Relaxed structures from a DFT study of HiPr-amd adsorbed on Si-terminated CoSi2(111)

They can include metastable forms and reference structures, such as a clean host or a free molecule. Learned potentials proposed many of the starting structures, and made any amorphous part.

A slab (C8Co48H18N2Si96), relaxed in rev-vdW-DF2 with the first 72 atoms held:
172
Lattice="13.1029 0 0 -6.5515 11.3475 0 0 0 30" pbc="T T F"
Si 4.368 0 6
Si 10.919 0 6
Si 1.092 1.891 6
Si 7.643 1.891 6
Si -2.184 3.783 6
Si 4.368 3.783 6
Si 1.092 5.674 6
Si 7.643 5.674 6
Si -2.184 7.565 6
Si 4.368 7.565 6
Si -5.46 9.456 6
Si 1.092 9.456 6
Co 2.184 0 6.772
Co 8.735 0 6.772
Co -1.092 1.891 6.772
Co 5.46 1.891 6.772
Co 2.184 3.783 6.772
Co 8.735 3.783 6.772
Co -1.092 5.674 6.772
Co 5.459 5.674 6.772
Co -4.368 7.565 6.772
Co 2.184 7.565 6.772
Co -1.092 9.456 6.772
Co 5.459 9.456 6.772
Si 0 0 7.544
Si 6.551 0 7.544
Si 3.276 1.891 7.544
Si 9.827 1.891 7.544
Si 0 3.783 7.544
Si 6.551 3.783 7.544
Si -3.276 5.674 7.544
Si 3.276 5.674 7.544
Si 0 7.565 7.544
Si 6.551 7.565 7.544
Si -3.276 9.456 7.544
Si 3.276 9.456 7.544
Si 2.184 0 9.088
Si 8.735 0 9.088
Si -1.092 1.891 9.088
Si 5.46 1.891 9.088
Si 2.184 3.783 9.088
Si 8.735 3.783 9.088
Si -1.092 5.674 9.088
Si 5.459 5.674 9.088
Si -4.368 7.565 9.088
Si 2.184 7.565 9.088
Si -1.092 9.456 9.088
Si 5.459 9.456 9.088
Co 0 0 9.861
Co 6.551 0 9.861
Co 3.276 1.891 9.861
Co 9.827 1.891 9.861
Co 0 3.783 9.861
Co 6.551 3.783 9.861
Co -3.276 5.674 9.861
Co 3.276 5.674 9.861
Co 0 7.565 9.861
Co 6.551 7.565 9.861
Co -3.276 9.456 9.861
Co 3.276 9.456 9.861
Si 4.368 0 10.633
Si 10.919 0 10.633
Si 1.092 1.891 10.633
Si 7.643 1.891 10.633
Si -2.184 3.783 10.633
Si 4.368 3.783 10.633
Si 1.092 5.674 10.633
Si 7.643 5.674 10.633
Si -2.184 7.565 10.633
Si 4.368 7.565 10.633
Si -5.46 9.456 10.633
Si 1.092 9.456 10.633
Si 6.555 0.003 12.186
Si 3.275 1.887 12.181
Si 9.819 1.89 12.181
Si -0.02 3.782 12.186
Si 6.559 3.779 12.189
Si 3.27 5.674 12.182
Si 9.824 5.669 12.179
Si -0.002 7.569 12.184
Si 6.557 7.554 12.189
Si -3.278 9.454 12.184
Si 3.272 9.452 12.183
Si 6.547 11.344 12.182
Co 1.092 1.89 12.929
Co 4.365 3.782 12.921
Co 1.083 5.675 12.936
Co -2.185 7.564 12.941
Co 4.367 7.562 12.933
Co 1.093 9.459 12.94
Co 7.64 9.455 12.938
Co -2.184 11.343 12.934
Co 4.36 11.342 12.936
Co 7.646 1.891 12.953
Co 10.897 3.78 12.972
Co 7.652 5.663 12.961
Si 8.74 0.003 13.733
Si 5.455 1.892 13.705
Si 12.005 1.886 13.677
Si 2.175 3.784 13.698
Si -1.104 5.674 13.7
Si 5.46 5.67 13.703
Si -4.363 7.56 13.707
Si 2.182 7.567 13.717
Si 5.46 9.448 13.711
Si -1.087 9.46 13.717
Si -4.367 11.346 13.715
Si 8.727 3.775 13.783
Si 1.116 1.887 15.24
Si 4.334 3.783 15.217
Si 1.091 5.683 15.248
Si 4.359 7.571 15.246
Si -2.183 11.343 15.246
Si 4.378 11.322 15.248
Si 7.641 1.879 15.271
Si 10.868 3.775 15.304
Si 7.67 5.663 15.29
Si -2.172 7.59 15.26
Si -5.451 9.462 15.25
Si 1.105 9.472 15.255
Co -1.074 1.871 15.945
Co 2.195 0.001 16.025
Co 5.443 1.883 16.003
Co 2.182 3.79 16.003
Co -1.114 5.678 15.983
Co 5.449 5.679 15.997
Co -4.354 7.571 15.998
Co 2.181 7.569 16.022
Co 5.469 9.444 16.016
Co -1.075 9.47 16.021
Co 8.751 0.015 16.052
Co 8.691 3.741 16.182
Si 0.008 3.783 16.627
Si 6.459 3.783 16.573
Si 6.555 0.008 16.709
Si 3.271 1.905 16.709
Si 3.274 5.673 16.703
Si 0.002 7.568 16.682
Si 6.554 7.558 16.672
Si -3.264 9.459 16.702
Si 3.287 9.452 16.706
Si -6.543 11.341 16.672
Si 9.88 1.851 16.759
Si -3.291 5.706 16.806
H 10.964 3.238 18.282
C 8.979 3.825 18.255
N 9.551 5.126 18.442
N 10.099 2.706 18.481
H 7.396 2.502 18.966
H 7.013 4.24 19.032
H -2.004 7.313 19.051
C 7.813 3.498 19.177
H 3.539 11.316 19.211
H 12.299 1.279 19.314
H 8.561 7.527 19.408
H -1.17 5.821 19.545
H 8.561 0.742 19.67
C 10.323 2.037 19.824
C 9.759 5.755 19.762
C -2.007 6.493 19.788
C 9.631 0.685 19.91
H -0.785 2.906 20.041
C 11.824 1.921 20.071
H 7.639 6.184 20.12
C 8.61 6.699 20.132
H 8.089 3.536 20.246
H 9.804 4.941 20.509
H 9.896 2.715 20.581
H -1.831 6.937 20.779
H 9.736 0.285 20.929
H 12.005 1.478 21.061
H 8.765 7.124 21.136

A slab (C8Co48H18N2Si96), relaxed in rev-vdW-DF2 with the first 72 atoms held:
172
Lattice="13.1029 0 0 -6.5515 11.3475 0 0 0 30" pbc="T T F"
Si 4.368 0 6
Si 10.919 0 6
Si 1.092 1.891 6
Si 7.643 1.891 6
Si -2.184 3.783 6
Si 4.368 3.783 6
Si 1.092 5.674 6
Si 7.643 5.674 6
Si -2.184 7.565 6
Si 4.368 7.565 6
Si -5.46 9.456 6
Si 1.092 9.456 6
Co 2.184 0 6.772
Co 8.735 0 6.772
Co -1.092 1.891 6.772
Co 5.46 1.891 6.772
Co 2.184 3.783 6.772
Co 8.735 3.783 6.772
Co -1.092 5.674 6.772
Co 5.459 5.674 6.772
Co -4.368 7.565 6.772
Co 2.184 7.565 6.772
Co -1.092 9.456 6.772
Co 5.459 9.456 6.772
Si 0 0 7.544
Si 6.551 0 7.544
Si 3.276 1.891 7.544
Si 9.827 1.891 7.544
Si 0 3.783 7.544
Si 6.551 3.783 7.544
Si -3.276 5.674 7.544
Si 3.276 5.674 7.544
Si 0 7.565 7.544
Si 6.551 7.565 7.544
Si -3.276 9.456 7.544
Si 3.276 9.456 7.544
Si 2.184 0 9.088
Si 8.735 0 9.088
Si -1.092 1.891 9.088
Si 5.46 1.891 9.088
Si 2.184 3.783 9.088
Si 8.735 3.783 9.088
Si -1.092 5.674 9.088
Si 5.459 5.674 9.088
Si -4.368 7.565 9.088
Si 2.184 7.565 9.088
Si -1.092 9.456 9.088
Si 5.459 9.456 9.088
Co 0 0 9.861
Co 6.551 0 9.861
Co 3.276 1.891 9.861
Co 9.827 1.891 9.861
Co 0 3.783 9.861
Co 6.551 3.783 9.861
Co -3.276 5.674 9.861
Co 3.276 5.674 9.861
Co 0 7.565 9.861
Co 6.551 7.565 9.861
Co -3.276 9.456 9.861
Co 3.276 9.456 9.861
Si 4.368 0 10.633
Si 10.919 0 10.633
Si 1.092 1.891 10.633
Si 7.643 1.891 10.633
Si -2.184 3.783 10.633
Si 4.368 3.783 10.633
Si 1.092 5.674 10.633
Si 7.643 5.674 10.633
Si -2.184 7.565 10.633
Si 4.368 7.565 10.633
Si -5.46 9.456 10.633
Si 1.092 9.456 10.633
Si 3.272 1.887 12.186
Si 9.823 1.889 12.179
Si -0.006 3.777 12.186
Si 6.55 3.777 12.187
Si 3.273 5.667 12.185
Si 9.826 5.668 12.187
Si 0 7.562 12.186
Si 6.551 7.559 12.185
Si -3.275 9.453 12.184
Si 3.273 9.454 12.187
Si 0.001 11.346 12.186
Si 6.548 11.346 12.187
Co 10.914 -0.001 12.941
Co 1.088 1.889 12.94
Co 7.642 1.889 12.944
Co 4.365 3.776 12.939
Co 10.915 3.778 12.944
Co 1.09 5.667 12.936
Co 7.644 5.667 12.937
Co -2.183 7.563 12.937
Co 4.366 7.56 12.934
Co 1.091 9.455 12.939
Co 7.643 9.453 12.933
Co -2.182 11.344 12.938
Si 8.736 0.003 13.725
Si 5.458 1.888 13.722
Si 12.002 1.888 13.722
Si 2.18 3.779 13.724
Si 8.737 3.773 13.732
Si -1.092 5.671 13.716
Si 5.459 5.667 13.716
Si 2.182 7.562 13.716
Si 8.736 7.559 13.715
Si -1.091 9.456 13.723
Si 5.459 9.452 13.708
Si -4.368 11.345 13.716
Si 4.367 7.553 15.246
Si -5.45 9.45 15.246
Si 10.914 0.008 15.265
Si 1.085 1.894 15.255
Si 7.646 1.89 15.27
Si 4.357 3.782 15.254
Si 10.92 3.774 15.271
Si 1.096 5.671 15.253
Si 7.647 5.66 15.252
Si -2.177 7.577 15.25
Si 1.094 9.468 15.255
Si -2.182 11.344 15.255
Co 2.188 -0.001 16.016
Co 8.75 0.024 16.03
Co 5.448 1.888 16.021
Co 11.987 1.886 16.024
Co 2.176 3.777 16.03
Co 8.748 3.757 16.049
Co -1.085 5.68 16.013
Co 5.462 5.667 16.017
Co 2.179 7.562 16.015
Co 8.735 7.558 16.015
Co 5.462 9.446 16.001
Co -1.085 9.459 16.03
Si -3.264 5.674 16.649
Si 6.56 0.006 16.705
Si 3.27 1.888 16.714
Si -0.012 3.777 16.703
Si 6.547 3.771 16.677
Si 3.276 5.671 16.709
Si 0.001 7.565 16.712
Si 6.549 7.565 16.691
Si 3.275 9.444 16.654
Si -3.276 9.451 16.71
Si -6.543 11.339 16.65
Si 9.823 1.903 16.96
H 4.289 11.327 18.25
H 8.825 3.909 18.472
N 9.971 1.722 18.87
H 7.555 5.986 18.912
C 10.631 0.429 19.236
H -0.527 1.389 19.412
H 2.184 10.729 19.399
N 8.969 3.729 19.485
H -3.066 6.291 19.527
H 6.016 10.993 19.747
C 9.585 2.589 19.808
C 12.007 0.582 19.895
H 6.545 4.862 19.857
C 7.4 5.55 19.911
H 3.603 9.785 19.902
C 3.144 10.786 19.933
C 8.662 4.843 20.395
C -3.254 5.808 20.498
H 7.148 6.373 20.595
H -2.332 5.29 20.8
H 11.973 0.773 20.976
H 2.944 11.026 20.986
H -3.469 6.595 21.236
C 9.784 2.354 21.283
H 8.456 4.416 21.388
H 10.269 1.409 21.499
H 10.394 3.162 21.713
H 8.808 2.365 21.79

A slab (C8Co48H18N2Si96), relaxed in rev-vdW-DF2 with the first 72 atoms held:
172
Lattice="13.1029 0 0 -6.5515 11.3475 0 0 0 30" pbc="T T F"
Si 4.368 0 6
Si 10.919 0 6
Si 1.092 1.891 6
Si 7.643 1.891 6
Si -2.184 3.783 6
Si 4.368 3.783 6
Si 1.092 5.674 6
Si 7.643 5.674 6
Si -2.184 7.565 6
Si 4.368 7.565 6
Si -5.46 9.456 6
Si 1.092 9.456 6
Co 2.184 0 6.772
Co 8.735 0 6.772
Co -1.092 1.891 6.772
Co 5.46 1.891 6.772
Co 2.184 3.783 6.772
Co 8.735 3.783 6.772
Co -1.092 5.674 6.772
Co 5.459 5.674 6.772
Co -4.368 7.565 6.772
Co 2.184 7.565 6.772
Co -1.092 9.456 6.772
Co 5.459 9.456 6.772
Si 0 0 7.544
Si 6.551 0 7.544
Si 3.276 1.891 7.544
Si 9.827 1.891 7.544
Si 0 3.783 7.544
Si 6.551 3.783 7.544
Si -3.276 5.674 7.544
Si 3.276 5.674 7.544
Si 0 7.565 7.544
Si 6.551 7.565 7.544
Si -3.276 9.456 7.544
Si 3.276 9.456 7.544
Si 2.184 0 9.088
Si 8.735 0 9.088
Si -1.092 1.891 9.088
Si 5.46 1.891 9.088
Si 2.184 3.783 9.088
Si 8.735 3.783 9.088
Si -1.092 5.674 9.088
Si 5.459 5.674 9.088
Si -4.368 7.565 9.088
Si 2.184 7.565 9.088
Si -1.092 9.456 9.088
Si 5.459 9.456 9.088
Co 0 0 9.861
Co 6.551 0 9.861
Co 3.276 1.891 9.861
Co 9.827 1.891 9.861
Co 0 3.783 9.861
Co 6.551 3.783 9.861
Co -3.276 5.674 9.861
Co 3.276 5.674 9.861
Co 0 7.565 9.861
Co 6.551 7.565 9.861
Co -3.276 9.456 9.861
Co 3.276 9.456 9.861
Si 4.368 0 10.633
Si 10.919 0 10.633
Si 1.092 1.891 10.633
Si 7.643 1.891 10.633
Si -2.184 3.783 10.633
Si 4.368 3.783 10.633
Si 1.092 5.674 10.633
Si 7.643 5.674 10.633
Si -2.184 7.565 10.633
Si 4.368 7.565 10.633
Si -5.46 9.456 10.633
Si 1.092 9.456 10.633
Si 3.275 1.887 12.186
Si 9.826 1.89 12.185
Si -0.002 3.779 12.187
Si 6.547 3.781 12.184
Si 3.269 5.672 12.186
Si 9.825 5.671 12.187
Si -0.004 7.558 12.179
Si 6.546 7.563 12.186
Si -3.275 9.45 12.186
Si 3.271 9.451 12.187
Si -6.551 11.345 12.184
Si -0.003 11.341 12.187
Co 1.093 1.888 12.939
Co 7.639 1.889 12.933
Co -2.184 3.782 12.937
Co 4.363 3.782 12.938
Co 1.087 5.669 12.944
Co 7.638 5.673 12.937
Co -2.185 7.559 12.944
Co 4.362 7.561 12.94
Co 1.087 9.448 12.942
Co 7.643 9.453 12.937
Co -2.186 11.342 12.939
Co 4.367 11.344 12.933
Si -1.091 1.891 13.716
Si 5.456 1.888 13.717
Si 2.182 3.779 13.722
Si 8.734 3.783 13.714
Si -1.091 5.676 13.732
Si 5.453 5.671 13.724
Si 2.174 7.56 13.724
Si 8.732 7.563 13.717
Si -1.092 9.447 13.722
Si 5.457 9.452 13.716
Si -4.368 11.342 13.723
Si 2.182 11.345 13.706
Si 10.928 0.005 15.246
Si 7.642 1.9 15.245
Si 1.096 1.882 15.254
Si -2.175 3.792 15.251
Si 4.369 3.784 15.255
Si 1.09 5.675 15.269
Si 7.628 5.673 15.251
Si -2.18 7.569 15.269
Si 4.356 7.56 15.255
Si 1.085 9.446 15.266
Si -5.461 9.461 15.254
Si -2.185 11.338 15.255
Co 8.738 0.004 15.999
Co -1.092 1.895 16.017
Co 5.455 1.891 16.017
Co 2.188 3.772 16.02
Co 8.737 3.782 16.014
Co 5.451 5.675 16.031
Co 2.153 7.562 16.027
Co 8.721 7.566 16.014
Co -1.082 9.434 16.025
Co 5.46 9.452 16.016
Co -4.364 11.343 16.029
Co -1.081 5.697 16.05
Si 9.815 5.679 16.649
Si 6.551 0.006 16.653
Si 13.1 -0.001 16.709
Si 3.277 1.885 16.713
Si 9.824 1.885 16.69
Si 0.008 3.783 16.677
Si 6.551 3.781 16.71
Si 3.262 5.675 16.703
Si 6.545 7.563 16.712
Si -3.271 9.447 16.702
Si 3.281 9.459 16.652
Si -0.011 7.554 16.96
H 1.145 9.396 18.252
H -1.256 5.69 18.47
H 10.679 3.553 18.907
N 0.075 7.769 18.87
C 0.866 8.985 19.237
H 2.721 7.865 19.384
H -0.935 10.192 19.426
H 9.18 5.558 19.523
N -1.169 5.901 19.484
C -0.483 7 19.808
H 0.581 11.051 19.765
H -0.949 3.234 19.854
C -1.971 3.635 19.907
C 2.196 8.667 19.925
H 2.835 9.564 19.892
C 0.05 10.097 19.907
C -1.983 5.081 20.392
C 9.692 5.632 20.495
H 10.542 3.006 20.59
H -3.418 6.689 20.799
H 2.095 8.37 20.978
H -0.098 9.964 20.987
H 9.115 5.054 21.232
C -0.372 7.284 21.284
H -1.513 5.113 21.385
H 0.223 8.164 21.501
H -1.373 7.427 21.716
H 0.09 6.423 21.788

A slab (C8Co48H18N2Si96), relaxed in rev-vdW-DF2 with the first 72 atoms held:
172
Lattice="13.1029 0 0 -6.5515 11.3475 0 0 0 30" pbc="T T F"
Si 4.368 0 6
Si 10.919 0 6
Si 1.092 1.891 6
Si 7.643 1.891 6
Si -2.184 3.783 6
Si 4.368 3.783 6
Si 1.092 5.674 6
Si 7.643 5.674 6
Si -2.184 7.565 6
Si 4.368 7.565 6
Si -5.46 9.456 6
Si 1.092 9.456 6
Co 2.184 0 6.772
Co 8.735 0 6.772
Co -1.092 1.891 6.772
Co 5.46 1.891 6.772
Co 2.184 3.783 6.772
Co 8.735 3.783 6.772
Co -1.092 5.674 6.772
Co 5.459 5.674 6.772
Co -4.368 7.565 6.772
Co 2.184 7.565 6.772
Co -1.092 9.456 6.772
Co 5.459 9.456 6.772
Si 0 0 7.544
Si 6.551 0 7.544
Si 3.276 1.891 7.544
Si 9.827 1.891 7.544
Si 0 3.783 7.544
Si 6.551 3.783 7.544
Si -3.276 5.674 7.544
Si 3.276 5.674 7.544
Si 0 7.565 7.544
Si 6.551 7.565 7.544
Si -3.276 9.456 7.544
Si 3.276 9.456 7.544
Si 2.184 0 9.088
Si 8.735 0 9.088
Si -1.092 1.891 9.088
Si 5.46 1.891 9.088
Si 2.184 3.783 9.088
Si 8.735 3.783 9.088
Si -1.092 5.674 9.088
Si 5.459 5.674 9.088
Si -4.368 7.565 9.088
Si 2.184 7.565 9.088
Si -1.092 9.456 9.088
Si 5.459 9.456 9.088
Co 0 0 9.861
Co 6.551 0 9.861
Co 3.276 1.891 9.861
Co 9.827 1.891 9.861
Co 0 3.783 9.861
Co 6.551 3.783 9.861
Co -3.276 5.674 9.861
Co 3.276 5.674 9.861
Co 0 7.565 9.861
Co 6.551 7.565 9.861
Co -3.276 9.456 9.861
Co 3.276 9.456 9.861
Si 4.368 0 10.633
Si 10.919 0 10.633
Si 1.092 1.891 10.633
Si 7.643 1.891 10.633
Si -2.184 3.783 10.633
Si 4.368 3.783 10.633
Si 1.092 5.674 10.633
Si 7.643 5.674 10.633
Si -2.184 7.565 10.633
Si 4.368 7.565 10.633
Si -5.46 9.456 10.633
Si 1.092 9.456 10.633
Si 3.273 1.887 12.185
Si 9.823 1.89 12.185
Si -0.003 3.779 12.186
Si 6.551 3.778 12.187
Si 3.275 5.67 12.184
Si 9.825 5.669 12.178
Si -0.003 7.561 12.187
Si 6.551 7.561 12.187
Si -3.279 9.45 12.185
Si 3.273 9.454 12.185
Si -0.003 11.345 12.186
Si 6.549 11.344 12.186
Co 1.09 1.887 12.94
Co 7.641 1.889 12.939
Co 4.366 3.779 12.937
Co 10.916 3.778 12.942
Co 1.093 5.671 12.934
Co 7.643 5.669 12.944
Co -2.187 7.561 12.943
Co 4.366 7.563 12.936
Co 1.09 9.454 12.939
Co 7.641 9.454 12.939
Co -2.188 11.342 12.937
Co 4.364 11.346 12.937
Si 8.734 0.001 13.723
Si 5.458 1.888 13.719
Si 12.009 1.887 13.718
Si 2.181 3.779 13.72
Si 8.736 3.784 13.722
Si -1.098 5.67 13.711
Si 5.456 5.671 13.716
Si 2.18 7.563 13.719
Si 8.735 7.557 13.718
Si -1.094 9.455 13.718
Si 5.457 9.454 13.718
Si -4.368 11.342 13.724
Si 1.088 5.671 15.247
Si 4.364 0.002 15.254
Si 1.1 1.881 15.253
Si 7.649 1.898 15.254
Si 4.362 3.779 15.251
Si 10.913 3.782 15.268
Si 7.648 5.674 15.268
Si -2.193 7.561 15.271
Si 4.36 7.568 15.25
Si -5.457 9.455 15.253
Si 1.098 9.467 15.252
Si 4.362 11.346 15.254
Co 8.732 0.006 16.03
Co 5.459 1.886 16.019
Co 12.013 1.878 16.016
Co 2.184 3.782 16.024
Co 8.744 3.802 16.025
Co -1.112 5.67 16.013
Co 5.448 5.672 16.013
Co 8.737 7.548 16.016
Co 2.181 7.562 16.023
Co -1.092 9.465 16.017
Co 5.455 9.459 16.018
Co -4.369 11.339 16.03
Si -0.003 7.575 16.642
Si 6.551 0.001 16.713
Si 3.275 1.888 16.711
Si 9.827 1.901 16.701
Si 0.002 3.767 16.654
Si 6.543 3.776 16.67
Si 3.272 5.672 16.712
Si 6.54 7.57 16.661
Si -3.276 9.444 16.702
Si 3.272 9.457 16.712
Si 6.552 11.34 16.713
Si -3.264 5.676 16.918
H -1.083 5.476 18.27
H 7.709 5.649 18.304
N 9.684 5.754 18.823
H 0.821 5.948 19.032
N -1.165 5.697 19.285
C 8.257 5.696 19.261
H 8.291 3.531 19.417
H 8.14 7.862 19.484
C -2.416 5.873 19.702
H 6.639 6.987 19.845
H -0.132 8.144 19.785
C 0.142 5.986 19.905
C 7.917 4.393 19.988
C 7.734 6.957 19.959
H 6.822 4.3 20.061
H 0.521 3.897 20.372
C 0.265 7.395 20.488
H 1.329 7.621 20.648
C 0.592 4.879 20.861
H 8.323 4.34 21.008
H 7.952 6.988 21.035
H 1.641 5.046 21.143
C -2.638 6.221 21.147
H -2.798 7.305 21.245
H -0.248 7.507 21.452
H 9.587 5.714 21.552
H -1.769 5.941 21.746
H -0.004 4.852 21.785
